Relaxed structures: Fm-3m ZrB12(100) on P42/nmc ZrO2(100)

2 cells of ZrB12(100) on 3 of ZrO2(100), with [011] along [001]; the film is strained by +3.2% and −0.4% in the plane and −0.5% along its normal. The learned potential PET-MAD placed the film on the substrate, for up to three pairs of terminations. DFT then relaxed up to 6 Å on each side of the interface, with the rest of the substrate held and the rest of the film rigid, and the same atoms of each slab alone.

The interface (72 B, 66 O and 39 Zr atoms), relaxed in r2SCAN+rVV10:
177
Lattice="0 5.2012 0 -10.7875 0 0 0 0 43.2" pbc="T T F"
O -8.991 0.977 6.842
O -5.395 0.977 6.842
O -1.799 0.977 6.842
O -8.99 3.428 6.897
O -5.395 3.428 6.897
O -1.799 3.428 6.897
Zr -7.192 2.107 7.181
Zr -3.596 2.107 7.181
Zr 0 2.107 7.181
Zr -8.989 4.759 8.447
Zr -5.393 4.759 8.447
Zr -1.797 4.759 8.447
O -10.786 0.749 8.7
O -7.19 0.749 8.7
O -3.594 0.749 8.7
O -7.193 3.389 8.734
O -3.597 3.389 8.734
O -0.001 3.389 8.734
O -8.992 4.185 10.51
O -5.396 4.185 10.51
O -1.8 4.185 10.51
O -8.989 1.598 10.665
O -5.393 1.598 10.665
O -1.797 1.598 10.665
Zr -10.785 2.546 10.668
Zr -7.189 2.546 10.668
Zr -3.593 2.546 10.668
Zr -8.99 0 12.352
Zr -5.394 0 12.352
Zr -1.798 0 12.352
O -7.192 1.041 12.352
O -3.596 1.041 12.352
O 0 1.041 12.352
O -7.192 3.642 12.352
O -3.596 3.642 12.352
O 0 3.642 12.352
O -8.99 1.559 14.15
O -5.394 1.559 14.15
O -1.798 1.559 14.15
Zr -7.192 2.601 14.15
Zr -3.596 2.601 14.15
Zr 0 2.601 14.15
O -8.99 4.16 14.15
O -5.394 4.16 14.15
O -1.798 4.16 14.15
Zr -8.99 0 15.948
Zr -5.394 0 15.948
Zr -1.798 0 15.948
O -7.192 1.041 15.948
O -3.596 1.041 15.948
O 0 1.041 15.948
O -7.192 3.642 15.948
O -3.596 3.642 15.948
O 0 3.642 15.948
O -8.99 1.559 17.746
O -5.394 1.559 17.746
O -1.798 1.559 17.746
Zr -7.192 2.601 17.746
Zr -3.596 2.601 17.746
Zr 0 2.601 17.746
O -8.99 4.16 17.746
O -5.394 4.16 17.746
O -1.798 4.16 17.746
Zr -8.99 0 19.544
Zr -5.394 0 19.544
Zr -1.798 0 19.544
O -7.192 1.041 19.544
O -3.596 1.041 19.544
O 0 1.041 19.544
O -7.192 3.642 19.544
O -3.596 3.642 19.544
O 0 3.642 19.544
O -5.431 1.553 21.326
O -1.754 1.562 21.304
Zr -10.756 2.613 21.33
O -8.977 4.154 21.306
O -1.742 4.152 21.305
Zr -7.229 2.625 21.398
Zr -3.613 2.581 21.351
O -5.454 4.111 21.382
O -8.989 1.5 21.463
O -3.556 1.074 22.929
Zr -1.807 0.041 23.025
O -10.7 3.678 23.078
O -3.462 3.731 23.096
Zr -5.26 5.17 23.133
Zr -8.985 5.125 23.185
O -7.07 0.96 23.302
O -0.087 1.121 23.304
O -7.583 3.521 23.261
O -5.422 3.71 24.573
O -1.671 4.037 24.794
O -9.004 1.752 24.877
Zr -0.127 2.621 24.919
O -4.974 1.16 25.045
Zr -6.901 2.357 25.01
Zr -3.548 2.997 25.097
O -9.564 4.397 25.124
O -2.008 1.455 25.189
B -4.395 0.813 26.287
B -9.01 1.403 26.25
B -8.859 4.241 26.339
B -1.731 4.273 26.278
B -1.886 0.704 26.503
B -7.2 4.315 26.576
B -7.54 0.714 26.743
B -3.404 4.704 26.708
B -10.167 1.942 27.429
B -0.779 3.325 27.438
B -4.754 1.981 27.501
B -6.174 3.391 27.54
B -9.816 3.628 27.639
B -1.083 1.604 27.715
B -6.515 1.68 27.748
B -4.389 3.687 27.697
B -0.056 4.396 28.836
B -10.75 0.877 28.858
B -5.409 0.906 28.908
B -9.04 2.644 28.881
B -3.607 2.617 28.887
B -7.298 2.705 28.913
B -1.861 2.692 28.856
B -5.443 4.434 28.903
Zr -8.052 0.036 29.118
Zr -2.837 0.041 29.138
B -9.904 1.738 30.122
B -4.514 1.765 30.147
B -0.93 1.782 30.125
B -4.532 3.528 30.145
B -6.359 3.565 30.142
B -0.967 3.561 30.114
B -6.329 1.801 30.165
B -9.952 3.512 30.162
B -9.032 0.938 31.324
B -7.216 0.944 31.329
B -3.638 0.938 31.324
B -1.822 0.944 31.329
B -9.037 4.372 31.325
B -7.221 4.378 31.327
B -3.643 4.372 31.325
B -1.828 4.378 31.327
B -9.934 0.05 32.593
B -6.267 0.023 32.557
B -4.54 0.05 32.593
B -0.873 0.023 32.557
B -8.177 1.84 32.561
B -2.783 1.84 32.561
Zr -10.781 2.671 32.631
Zr -5.388 2.671 32.631
B -8.146 3.508 32.583
B -2.752 3.508 32.583
B -7.194 0.966 33.725
B -1.8 0.966 33.725
B -7.184 4.383 33.817
B -1.79 4.383 33.817
B -9.025 0.967 33.855
B -3.632 0.967 33.855
B -9.008 4.388 33.873
B -3.614 4.388 33.873
B -6.285 1.826 34.878
B -0.891 1.826 34.878
B -6.34 3.57 35.102
B -0.947 3.57 35.102
B -9.887 1.752 35.159
B -4.493 1.752 35.159
B -9.795 3.655 35.231
B -4.401 3.655 35.231
Zr -8.026 0.085 35.919
Zr -2.632 0.085 35.919
B -8.68 2.598 36.066
B -3.286 2.598 36.066
B -5.512 4.696 36.109
B -0.119 4.696 36.109
B -7.027 2.407 36.326
B -1.633 2.407 36.326
B -5.754 1.121 36.359
B -0.36 1.121 36.359

The strained slab of Fm-3m ZrB12(100) alone (72 B and 6 Zr atoms), relaxed in r2SCAN+rVV10:
78
Lattice="0 5.2012 0 -10.7875 0 0 0 0 23.04" pbc="T T F"
B -7.528 0.65 6.68
B -2.134 0.65 6.68
B -9.106 1.019 6.694
B -3.712 1.019 6.694
B -7.107 4.271 6.694
B -1.713 4.271 6.694
B -8.689 4.634 6.701
B -3.296 4.634 6.701
B -10.141 1.972 7.493
B -4.748 1.972 7.493
B -6.08 3.309 7.494
B -0.686 3.309 7.494
B -6.462 1.614 7.673
B -1.069 1.614 7.673
B -9.758 3.667 7.684
B -4.364 3.667 7.684
B -5.404 0.882 8.895
B -0.011 0.882 8.895
B -8.985 2.62 8.889
B -7.234 2.646 8.891
B -3.591 2.62 8.889
B -1.841 2.646 8.891
B -5.437 4.402 8.893
B -0.043 4.402 8.893
Zr -8.129 0.026 9.186
Zr -2.736 0.026 9.186
B -9.881 1.727 10.135
B -4.487 1.727 10.135
B -6.35 3.549 10.134
B -0.956 3.549 10.134
B -6.296 1.784 10.193
B -0.902 1.784 10.193
B -9.921 3.502 10.174
B -4.527 3.502 10.174
B -9.019 0.918 11.348
B -3.625 0.918 11.348
B -9.024 4.353 11.349
B -3.63 4.353 11.349
B -7.203 0.925 11.354
B -1.809 0.925 11.354
B -7.209 4.358 11.352
B -1.815 4.358 11.352
B -9.921 0.03 12.617
B -6.254 0.004 12.581
B -4.527 0.03 12.617
B -0.86 0.004 12.581
B -8.164 1.82 12.585
B -2.77 1.82 12.585
B -8.133 3.489 12.607
B -2.739 3.489 12.607
Zr -10.768 2.651 12.655
Zr -5.375 2.651 12.655
B -7.181 0.947 13.75
B -1.787 0.947 13.75
B -7.171 4.363 13.842
B -1.777 4.363 13.842
B -9.012 0.947 13.88
B -3.619 0.947 13.88
B -8.995 4.368 13.898
B -3.601 4.368 13.898
B -6.272 1.807 14.902
B -0.878 1.807 14.902
B -6.327 3.55 15.127
B -0.934 3.55 15.127
B -9.874 1.733 15.184
B -4.48 1.733 15.184
B -9.782 3.636 15.255
B -4.388 3.636 15.255
Zr -8.013 0.065 15.944
Zr -2.619 0.065 15.944
B -8.667 2.579 16.09
B -3.273 2.579 16.09
B -5.499 4.676 16.133
B -0.106 4.676 16.133
B -5.741 1.101 16.384
B -0.347 1.101 16.384
B -7.014 2.387 16.351
B -1.62 2.387 16.351

The interface (72 B, 66 O and 39 Zr atoms), relaxed in r2SCAN+rVV10:
177
Lattice="0 5.2012 0 -10.7875 0 0 0 0 43.2" pbc="T T F"
O -8.991 0.977 6.731
O -5.395 0.977 6.731
O -1.799 0.977 6.731
O -8.99 3.428 6.786
O -5.395 3.428 6.786
O -1.799 3.428 6.786
Zr -7.192 2.107 7.07
Zr -3.596 2.107 7.07
Zr 0 2.107 7.07
Zr -8.989 4.759 8.336
Zr -5.393 4.759 8.336
Zr -1.797 4.759 8.336
O -10.786 0.749 8.59
O -7.19 0.749 8.59
O -3.594 0.749 8.59
O -7.193 3.389 8.623
O -3.597 3.389 8.623
O -0.001 3.389 8.623
O -8.992 4.185 10.4
O -5.396 4.185 10.4
O -1.8 4.185 10.4
O -8.989 1.598 10.554
O -5.393 1.598 10.554
O -1.797 1.598 10.554
Zr -10.785 2.546 10.557
Zr -7.189 2.546 10.557
Zr -3.593 2.546 10.557
Zr -8.99 0 12.242
Zr -5.394 0 12.242
Zr -1.798 0 12.242
O -7.192 1.041 12.242
O -3.596 1.041 12.242
O 0 1.041 12.242
O -7.192 3.642 12.242
O -3.596 3.642 12.242
O 0 3.642 12.242
O -8.99 1.559 14.04
O -5.394 1.559 14.04
O -1.798 1.559 14.04
Zr -7.192 2.601 14.04
Zr -3.596 2.601 14.04
Zr 0 2.601 14.04
O -8.99 4.16 14.04
O -5.394 4.16 14.04
O -1.798 4.16 14.04
Zr -8.99 0 15.838
Zr -5.394 0 15.838
Zr -1.798 0 15.838
O -7.192 1.041 15.838
O -3.596 1.041 15.838
O 0 1.041 15.838
O -7.192 3.642 15.838
O -3.596 3.642 15.838
O 0 3.642 15.838
O -8.99 1.559 17.636
O -5.394 1.559 17.636
O -1.798 1.559 17.636
Zr -7.192 2.601 17.636
Zr -3.596 2.601 17.636
Zr 0 2.601 17.636
O -8.99 4.16 17.636
O -5.394 4.16 17.636
O -1.798 4.16 17.636
Zr -8.99 0 19.433
Zr -5.394 0 19.433
Zr -1.798 0 19.433
O -7.192 1.041 19.433
O -3.596 1.041 19.433
O 0 1.041 19.433
O -7.192 3.642 19.433
O -3.596 3.642 19.433
O 0 3.642 19.433
O -8.984 1.538 21.184
O -5.404 1.565 21.197
Zr -10.781 2.585 21.196
Zr -7.192 2.559 21.159
O -5.371 4.141 21.241
O -8.971 4.159 21.19
O -1.804 1.574 21.265
Zr -3.599 2.619 21.273
O -1.822 4.192 21.278
O -10.647 3.69 22.941
O -7.245 0.988 23.022
O -3.715 0.977 23.004
O -10.691 1.094 22.987
O -7.273 3.609 22.959
Zr -9.023 5.104 23.035
Zr -1.777 0.081 23.12
Zr -5.407 5.015 23.117
O -3.618 3.656 23.172
O -1.875 1.901 24.264
Zr -7.247 2.378 24.621
Zr -0.061 2.603 24.681
O -5.529 1.147 24.845
Zr -3.847 2.363 24.836
O -5.621 3.785 24.877
O -9.065 1.342 25.013
O -8.867 3.928 25.004
O -1.041 4.541 24.955
B -8.617 0.894 26.445
B -8.63 4.394 26.376
B -3.363 3.943 26.849
Zr -5.873 4.897 26.783
B -3.351 0.616 26.863
B -2.145 2.308 26.884
B -7.239 2.017 27.001
B -0.391 2.346 27.018
Zr -1.086 4.898 27.045
B -5.669 2.19 27.358
B -8.028 3.479 27.717
B -10.07 1.351 27.777
B -9.897 3.163 27.916
B -4.513 3.24 28.012
B -4.478 1.29 28.058
B -8.437 1.787 28.162
B -2.734 1.412 28.26
B -2.732 3.191 28.252
B -7.159 4.285 29.041
B -10.782 0.541 29.173
B -5.499 0.566 29.238
B -10.728 3.999 29.21
B -5.381 4.044 29.241
B -7.383 0.83 29.283
B -1.8 0.598 29.372
B -1.777 4.033 29.358
B -0.787 1.473 30.503
B -6.331 1.556 30.494
B -0.801 3.148 30.518
B -6.372 3.244 30.453
B -9.856 4.925 30.48
B -8.115 4.885 30.485
B -4.484 4.923 30.513
Zr -3.511 2.339 30.625
B -2.747 4.928 30.562
Zr -9.023 2.318 30.746
B -10.773 0.62 31.77
B -7.196 0.622 31.773
B -5.379 0.62 31.77
B -1.802 0.622 31.773
B -10.772 4.052 31.769
B -7.195 4.055 31.775
B -5.378 4.052 31.769
B -1.801 4.055 31.775
B -9.899 1.443 32.975
B -4.505 1.443 32.975
B -8.085 1.464 32.975
B -2.692 1.464 32.975
B -9.877 3.208 32.966
B -8.064 3.234 32.983
B -4.484 3.208 32.966
B -2.671 3.234 32.983
Zr -6.282 4.934 33.985
Zr -0.889 4.934 33.985
B -9.023 0.579 34.239
B -3.629 0.579 34.239
B -5.409 2.308 34.239
B -0.015 2.308 34.239
B -7.155 2.365 34.24
B -1.762 2.365 34.24
B -8.962 4.099 34.238
B -3.568 4.099 34.238
B -7.93 1.31 35.43
B -2.536 1.31 35.43
B -10.035 3.364 35.442
B -4.642 3.364 35.442
B -9.639 1.677 35.657
B -4.245 1.677 35.657
B -8.322 3.002 35.654
B -2.929 3.002 35.654
B -6.867 0.346 36.395
B -1.473 0.346 36.395
B -5.707 4.332 36.409
B -0.313 4.332 36.409
B -10.658 0.718 36.468
B -5.264 0.718 36.468
B -7.301 3.955 36.469
B -1.907 3.955 36.469

The strained slab of Fm-3m ZrB12(100) alone (72 B and 6 Zr atoms), relaxed in r2SCAN+rVV10:
78
Lattice="0 5.2012 0 -10.7875 0 0 0 0 23.04" pbc="T T F"
B -9.419 0.827 6.641
B -4.025 0.828 6.641
B -10.705 2.134 6.672
B -5.311 2.134 6.672
B -7.005 2.311 6.905
B -1.61 2.311 6.906
B -9.199 4.376 6.875
B -3.805 4.376 6.875
Zr -6.309 5.015 7.05
Zr -0.915 5.015 7.05
B -8.17 1.468 7.827
B -2.776 1.468 7.828
B -8.081 3.366 7.756
B -2.688 3.366 7.756
B -10.016 3.28 7.889
B -4.622 3.281 7.889
B -9.934 1.555 8.124
B -4.54 1.555 8.124
B -7.321 0.662 9.126
B -1.927 0.662 9.126
B -7.318 4.087 9.114
B -1.924 4.087 9.114
B -5.49 0.667 9.229
B -0.096 0.667 9.229
B -5.492 4.084 9.16
B -0.098 4.084 9.16
B -6.481 1.533 10.428
B -1.087 1.533 10.428
B -6.463 3.21 10.405
B -1.07 3.21 10.405
B -9.972 4.922 10.438
B -8.229 4.939 10.402
B -4.578 4.922 10.438
B -2.836 4.939 10.402
Zr -9.107 2.37 10.559
Zr -3.713 2.37 10.559
B -7.339 0.64 11.693
B -5.522 0.638 11.69
B -1.945 0.64 11.693
B -0.129 0.638 11.69
B -7.338 4.073 11.694
B -5.521 4.071 11.689
B -1.944 4.073 11.694
B -0.128 4.071 11.689
B -10.042 1.462 12.894
B -8.228 1.483 12.895
B -4.649 1.462 12.894
B -2.835 1.483 12.895
B -10.021 3.226 12.885
B -4.627 3.226 12.885
B -8.207 3.252 12.902
B -2.814 3.252 12.902
Zr -6.425 4.952 13.904
Zr -1.032 4.952 13.904
B -9.166 0.597 14.158
B -3.772 0.597 14.158
B -5.552 2.327 14.158
B -0.159 2.327 14.158
B -7.298 2.383 14.16
B -1.905 2.383 14.16
B -9.105 4.117 14.157
B -3.711 4.117 14.157
B -8.073 1.329 15.35
B -2.679 1.329 15.35
B -10.178 3.383 15.361
B -4.785 3.383 15.361
B -9.782 1.695 15.577
B -4.388 1.695 15.577
B -8.465 3.02 15.574
B -3.072 3.02 15.574
B -7.01 0.364 16.315
B -1.616 0.364 16.315
B -5.85 4.35 16.328
B -0.456 4.35 16.328
B -5.407 0.736 16.387
B -0.013 0.736 16.387
B -7.444 3.973 16.388
B -2.051 3.973 16.388
